Relaxed point defects in BaPt2SnBi (P21/m)

Each is one defect in a periodic cell, named by the atoms that it adds and removes. Nearby atoms may have rearranged, and its site needn't be the most stable one. Unless it was free, the lattice is the bulk crystal's, which may come from another functional.

One Sn vacancy (Ba12Bi12Pt24Sn11), relaxed in r2SCAN+rVV10:
59
Lattice="-9.9441 0 0.0173 -9.4518 0 -10.3787 -18.9036 -14.4505 -20.7574" pbc="T T T"
Ba -32.337 -13.246 -28.633
Ba -27.361 -13.246 -28.468
Bi -29.912 -13.246 -25.908
Bi -24.783 -13.246 -25.907
Bi -32.336 -10.844 -25.886
Pt -27.35 -13.246 -24.847
Pt -22.359 -13.246 -24.348
Ba -29.819 -10.868 -23.242
Ba -25.026 -11 -23.148
Sn -22.302 -8.394 -21.86
Sn -27.266 -8.402 -21.829
Sn -22.125 -13.246 -21.686
Pt -26.571 -13.246 -20.787
Pt -19.429 -13.246 -20.841
Pt -27.831 -10.847 -20.766
Pt -19.802 -8.528 -20.751
Pt -22.886 -10.815 -20.725
Pt -24.78 -8.534 -20.721
Sn -25.357 -11.004 -19.651
Sn -20.385 -10.943 -19.673
Ba -17.795 -8.438 -18.267
Ba -22.807 -8.462 -18.236
Pt -20.408 -10.852 -17.005
Pt -25.339 -10.846 -16.986
Pt -25.362 -6.021 -17.003
Pt -20.4 -6.021 -17.027
Bi -17.897 -10.764 -15.596
Bi -20.361 -8.434 -15.552
Bi -22.877 -6.021 -15.598
Bi -17.901 -6.021 -15.601
Bi -15.371 -8.446 -15.518
Bi -15.371 -3.595 -15.518
Pt -17.868 -8.409 -14.112
Pt -12.883 -8.407 -14.133
Pt -17.868 -3.632 -14.112
Pt -12.883 -3.634 -14.133
Ba -20.415 -6.021 -12.913
Ba -15.463 -6.021 -12.9
Sn -17.814 -3.639 -11.45
Sn -12.851 -3.647 -11.482
Pt -18.508 -6.021 -10.387
Pt -13.525 -6.021 -10.399
Pt -10.35 -3.513 -10.372
Pt -18.379 -1.194 -10.388
Pt -15.328 -3.507 -10.343
Pt -13.434 -1.226 -10.346
Sn -15.975 -6.021 -9.309
Sn -11.013 -6.021 -9.332
Sn -10.933 -1.098 -9.294
Sn -15.905 -1.037 -9.272
Ba -13.355 -3.579 -7.858
Ba -8.344 -3.603 -7.889
Pt -15.888 -1.195 -6.607
Pt -10.957 -1.189 -6.627
Bi -10.909 -3.607 -5.174
Bi -8.446 -1.277 -5.218
Bi -13.432 -1.197 -5.128
Ba -10.916 -1.173 -2.485
Ba -6.123 -1.041 -2.391
